Relaxed surfaces of Ti2Cr2C3 (R-3m)

Miller indices refer to the conventional cell with roughly a = 3.0 Å, c = 27.4 Å. A slab's termination, or an adsorbate's site, needn't be the most stable one. Unless it was free, the lattice is the bulk crystal's, which may come from another functional.

A (10-17) slab (30 C, 20 Cr and 20 Ti atoms), relaxed in r2SCAN:
70
Lattice="3.0107 0 0 0 22.3783 0 0 0 23.9659" pbc="T T F"
C 0 9.75 7.54
C 1.505 20.939 7.54
C 0 6.679 7.589
Ti 1.505 8.287 7.637
C 1.505 17.868 7.589
Ti 0 19.476 7.637
Ti 0 0.058 7.71
C 1.505 1.668 7.651
Cr 1.505 5.409 7.66
Ti 1.505 11.247 7.71
C 0 12.857 7.651
Cr 0 16.598 7.66
Cr 0 2.893 7.926
Cr 1.505 14.082 7.926
Cr 0 6.826 9.613
Cr 1.505 18.016 9.613
C 1.505 8.102 9.749
C 0 19.291 9.749
C 0 3.089 9.84
Ti 0 9.692 9.765
C 1.505 11.183 9.779
C 1.505 14.278 9.84
Ti 1.505 20.882 9.765
C 0 22.372 9.779
Ti 1.505 1.486 9.885
Ti 0 12.675 9.885
Cr 1.505 4.405 10.025
Cr 0 15.594 10.025
Cr 1.505 8.223 11.755
Cr 0 19.412 11.755
C 0 9.498 11.932
Ti 1.505 11.1 11.931
C 1.505 20.687 11.932
Ti 0 22.289 11.931
C 1.505 1.418 11.983
Ti 0 2.925 12.035
C 1.505 4.527 12.034
C 0 12.607 11.983
Ti 1.505 14.114 12.035
C 0 15.716 12.034
Cr 0 5.802 12.211
Cr 1.505 16.991 12.211
Cr 0 9.619 13.941
Cr 1.505 20.808 13.941
Ti 1.505 1.349 14.081
C 1.505 10.935 14.126
Ti 0 12.538 14.081
C 0 22.125 14.126
C 0 2.842 14.187
Ti 1.505 4.332 14.201
C 0 5.922 14.216
C 1.505 14.031 14.187
Ti 0 15.521 14.201
C 1.505 17.112 14.216
Cr 1.505 7.198 14.353
Cr 0 18.387 14.353
Cr 1.505 11.132 16.04
Cr 0 22.321 16.04
C 1.505 1.167 16.315
Ti 0 2.778 16.255
Ti 0 5.738 16.329
Cr 0 8.615 16.306
C 0 12.356 16.315
Ti 1.505 13.967 16.255
Ti 1.505 16.927 16.329
Cr 1.505 19.804 16.306
C 1.505 4.275 16.426
C 1.505 7.345 16.377
C 0 15.464 16.426
C 0 18.535 16.377

A (01-12) slab (24 C, 16 Cr and 16 Ti atoms), relaxed in r2SCAN:
56
Lattice="3.0107 0 0 0 19.1004 0 0 0 24.5465" pbc="T T F"
Ti 1.505 8.542 7.461
Ti 1.505 18.092 7.46
Cr 0 5.878 8
Cr 0 15.428 8
C 0 0.05 8.336
C 0 9.6 8.336
C 1.505 4.485 8.493
C 1.505 14.035 8.493
C 1.505 6.998 8.763
C 1.505 16.548 8.763
Cr 0 3.71 9.374
Cr 0 13.26 9.374
Ti 1.505 1.049 9.532
Ti 1.505 10.599 9.532
Ti 0 8.04 9.92
Ti 0 17.59 9.92
Cr 1.505 5.667 10.326
Cr 1.505 15.217 10.326
C 0 2.195 10.609
C 0 11.745 10.609
C 1.505 9.117 10.967
C 1.505 18.667 10.967
C 0 6.414 11.372
C 0 15.965 11.372
Cr 1.505 2.988 11.689
Cr 1.505 12.538 11.689
Ti 0 0.563 12.076
Ti 0 10.113 12.077
Ti 1.505 7.563 12.47
Ti 1.505 17.114 12.47
Cr 0 5.138 12.857
Cr 0 14.689 12.857
C 1.505 1.712 13.174
C 1.505 11.262 13.174
C 0 8.56 13.58
C 0 18.11 13.58
C 1.505 5.932 13.938
C 1.505 15.482 13.938
Cr 0 2.46 14.22
Cr 0 12.01 14.221
Ti 1.505 0.087 14.626
Ti 1.505 9.637 14.626
Ti 0 7.078 15.014
Ti 0 16.628 15.014
Cr 1.505 4.417 15.172
Cr 1.505 13.967 15.172
C 0 1.129 15.783
C 0 10.679 15.783
C 0 3.641 16.054
C 0 13.192 16.054
C 1.505 8.077 16.211
C 1.505 17.627 16.211
Cr 1.505 2.249 16.546
Cr 1.505 11.799 16.546
Ti 0 9.135 17.086
Ti 0 18.685 17.086

A (10-14) slab (30 C, 20 Cr and 20 Ti atoms), relaxed in r2SCAN:
70
Lattice="3.0107 0 0 0 20.0271 0 0 0 26.904" pbc="T T F"
Cr 1.505 5.702 7.736
Cr 1.505 15.715 7.736
C 0 6.924 7.905
C 0 16.937 7.905
Ti 1.505 8.502 8.299
Ti 1.505 18.516 8.299
C 0 9.95 8.504
C 0 19.963 8.504
Ti 1.505 1.368 8.98
Ti 1.505 11.382 8.98
C 0 2.962 9.238
C 0 12.976 9.238
Cr 1.505 4.103 9.757
Cr 1.505 14.117 9.757
Cr 0 6.655 9.934
Cr 0 16.669 9.934
C 1.505 7.88 10.322
C 1.505 17.894 10.322
Ti 0 9.436 10.666
Ti 0 19.45 10.666
C 1.505 0.878 10.994
C 1.505 10.891 10.994
Ti 0 2.312 11.412
Ti 0 12.325 11.412
C 1.505 3.893 11.703
C 1.505 13.906 11.703
Cr 0 5.105 12.171
Cr 0 15.119 12.171
Cr 1.505 7.593 12.316
Cr 1.505 17.607 12.316
C 0 8.804 12.752
C 0 18.817 12.752
Ti 1.505 0.353 13.076
Ti 1.505 10.367 13.076
C 0 1.81 13.452
C 0 11.824 13.452
Ti 1.505 3.268 13.828
Ti 1.505 13.281 13.828
C 0 4.83 14.152
C 0 14.844 14.152
Cr 1.505 6.041 14.588
Cr 1.505 16.054 14.588
Cr 0 8.529 14.733
Cr 0 18.543 14.733
C 1.505 9.741 15.201
C 1.505 19.755 15.201
Ti 0 1.309 15.492
Ti 0 11.323 15.492
C 1.505 2.743 15.91
C 1.505 12.757 15.91
Ti 0 4.198 16.238
Ti 0 14.212 16.238
C 1.505 5.754 16.582
C 1.505 15.768 16.582
Cr 0 6.979 16.97
Cr 0 16.993 16.97
Cr 1.505 9.531 17.147
Cr 1.505 19.545 17.147
C 0 0.659 17.666
C 0 10.672 17.666
Ti 1.505 2.252 17.924
Ti 1.505 12.266 17.924
C 0 3.685 18.4
C 0 13.698 18.4
Ti 1.505 5.132 18.605
Ti 1.505 15.145 18.605
C 0 6.711 18.999
C 0 16.724 18.999
Cr 1.505 7.932 19.168
Cr 1.505 17.946 19.168

A (10-11) slab (24 C, 16 Cr and 16 Ti atoms, net moment 1.3 μB), relaxed in r2SCAN with the first 24 atoms held:
56
Lattice="3.0107 0 0 0 18.8617 0 0 0 27.0263" pbc="T T F"
Ti 0 8.612 11.463
Ti 1.505 18.042 11.463
Cr 0 4.018 11.888
Cr 1.505 13.449 11.888
C 0 0.481 12.215
C 1.505 9.911 12.215
Cr 1.505 6.374 12.542
Cr 0 15.804 12.542
Ti 1.505 1.78 12.968
Ti 0 11.211 12.968
C 0 7.416 13.319
C 1.505 16.847 13.319
C 0 3.216 13.708
C 1.505 12.647 13.708
Ti 1.505 8.852 14.059
Ti 0 18.283 14.059
Cr 1.505 4.259 14.484
Cr 0 13.689 14.484
C 1.505 0.721 14.811
C 0 10.152 14.811
Cr 0 6.614 15.139
Cr 1.505 16.045 15.139
Ti 0 2.021 15.564
Ti 1.505 11.452 15.564
Cr 0 15.328 7.719
C 1.505 16.582 8.08
C 1.505 14.049 8.452
Ti 0 17.858 8.918
Ti 1.505 8.384 8.97
C 0 9.641 9.521
Cr 0 13.494 9.474
C 1.505 0.354 9.559
Cr 1.505 15.627 9.995
Cr 0 6.043 10.122
Ti 0 1.547 10.407
Ti 1.505 10.932 10.402
C 1.505 7.202 10.677
C 0 16.685 10.722
C 1.505 3.047 11.094
C 0 12.363 11.072
C 0 17.016 15.932
C 1.505 7.7 15.955
C 1.505 3.378 16.304
C 0 12.861 16.349
Ti 0 9.132 16.624
Ti 1.505 18.516 16.619
Cr 1.505 14.02 16.904
Cr 0 4.436 17.031
C 0 0.848 17.467
C 1.505 10.422 17.506
Cr 1.505 6.569 17.553
Ti 1.505 2.206 18.108
Ti 0 11.679 18.057
C 0 6.014 18.575
C 0 3.481 18.946
Cr 1.505 4.735 19.307

A (01-15) slab (30 C, 20 Cr and 20 Ti atoms), relaxed in r2SCAN:
70
Lattice="3.0107 0 0 0 20.6948 0 0 0 26.5313" pbc="T T F"
C 0 20.664 7.509
Cr 0 5.797 8.413
Cr 1.505 16.089 8.378
Ti 0 18.975 8.43
C 1.505 4.329 8.529
Ti 1.505 8.487 8.494
C 0 14.58 8.521
Ti 1.505 0.727 8.565
Ti 0 11.2 8.816
Cr 0 3.365 9.169
Cr 1.505 13.667 9.209
C 1.505 6.689 9.414
C 0 16.987 9.35
C 0 9.295 9.635
C 1.505 19.629 9.668
C 0 1.629 10.014
C 1.505 11.904 10.05
Cr 1.505 5.009 10.615
Cr 0 15.335 10.599
Ti 1.505 17.795 10.739
Ti 0 7.432 10.8
Ti 0 20.377 11.034
Ti 1.505 10.016 11.067
Cr 1.505 2.103 11.219
Cr 0 12.431 11.302
C 0 5.474 11.813
C 1.505 15.832 11.775
C 1.505 8.167 12.104
C 0 18.528 12.055
C 1.505 0.525 12.384
C 0 10.841 12.43
Cr 0 3.836 12.929
Cr 1.505 14.194 12.904
Ti 0 16.675 13.122
Ti 1.505 6.321 13.155
Ti 0 8.887 13.406
Ti 1.505 19.241 13.373
Cr 0 1.03 13.599
Cr 1.505 11.367 13.624
C 1.505 4.341 14.144
C 0 14.72 14.098
C 1.505 17.394 14.424
C 0 7.034 14.474
C 0 20.087 14.715
C 1.505 9.729 14.753
Cr 0 13.13 15.226
Cr 1.505 2.764 15.309
Ti 0 5.184 15.494
Ti 1.505 15.546 15.462
Ti 0 18.129 15.728
Ti 1.505 7.766 15.789
Cr 0 10.226 15.93
Cr 1.505 20.552 15.913
C 0 3.238 16.514
C 1.505 13.657 16.478
C 1.505 5.933 16.86
C 0 16.266 16.893
C 1.505 18.873 17.114
C 0 8.574 17.178
Cr 1.505 11.894 17.319
Cr 0 1.502 17.359
Ti 0 14.362 17.712
C 1.505 0.539 17.998
Ti 1.505 4.139 17.963
C 0 10.981 18.007
Ti 1.505 17.074 18.035
Ti 0 6.586 18.099
Cr 0 19.764 18.116
Cr 1.505 9.472 18.15
C 0 4.898 19.019

A (01-15) slab (30 C, 20 Cr and 20 Ti atoms), relaxed in r2SCAN with the first 24 atoms held:
70
Lattice="3.0107 0 0 0 20.6948 0 0 0 26.2339" pbc="T T F"
Ti 1.505 7.809 11.019
Ti 0 18.157 11.019
Cr 0 10.287 11.208
Cr 1.505 20.634 11.208
C 0 3.255 11.785
C 1.505 13.603 11.785
C 1.505 5.967 12.083
C 0 16.315 12.083
C 0 8.68 12.38
C 1.505 19.027 12.38
Cr 0 1.648 12.957
Cr 1.505 11.996 12.957
Ti 1.505 4.126 13.146
Ti 0 14.473 13.146
Ti 0 6.714 13.386
Ti 1.505 17.062 13.386
Cr 1.505 9.192 13.575
Cr 0 19.539 13.575
C 1.505 2.16 14.151
C 0 12.508 14.151
C 0 4.872 14.449
C 1.505 15.22 14.449
C 1.505 7.585 14.746
C 0 17.932 14.746
C 1.505 8.097 7.511
C 0 18.444 7.511
Cr 0 3.575 8.386
Ti 1.505 6.409 8.434
Cr 1.505 13.923 8.386
Ti 0 16.756 8.434
C 1.505 2.085 8.505
C 0 12.432 8.505
Ti 0 8.858 8.566
Ti 1.505 19.206 8.566
Cr 0 1.136 9.136
Cr 1.505 11.484 9.136
C 1.505 4.437 9.373
C 0 14.785 9.373
C 0 7.065 9.674
C 1.505 17.413 9.674
C 1.505 9.766 10.009
C 0 20.113 10.009
Cr 1.505 2.767 10.609
Cr 0 13.114 10.609
Ti 0 5.235 10.76
Ti 1.505 15.582 10.76
Cr 1.505 0.586 15.29
Cr 0 10.933 15.29
Ti 0 3.018 15.5
Ti 1.505 13.365 15.5
Ti 1.505 5.614 15.749
Ti 0 15.962 15.749
Cr 0 8.055 15.93
Cr 1.505 18.402 15.93
C 0 1.126 16.536
C 1.505 11.474 16.536
C 1.505 3.753 16.922
C 0 14.1 16.922
C 0 6.37 17.135
C 1.505 16.717 17.135
Cr 1.505 9.705 17.388
Cr 0 20.053 17.388
Ti 1.505 1.853 17.76
Ti 0 12.201 17.76
C 0 8.749 18.03
C 1.505 19.096 18.03
Ti 0 4.566 18.062
Cr 1.505 7.261 18.14
Ti 1.505 14.914 18.062
Cr 0 17.608 18.14
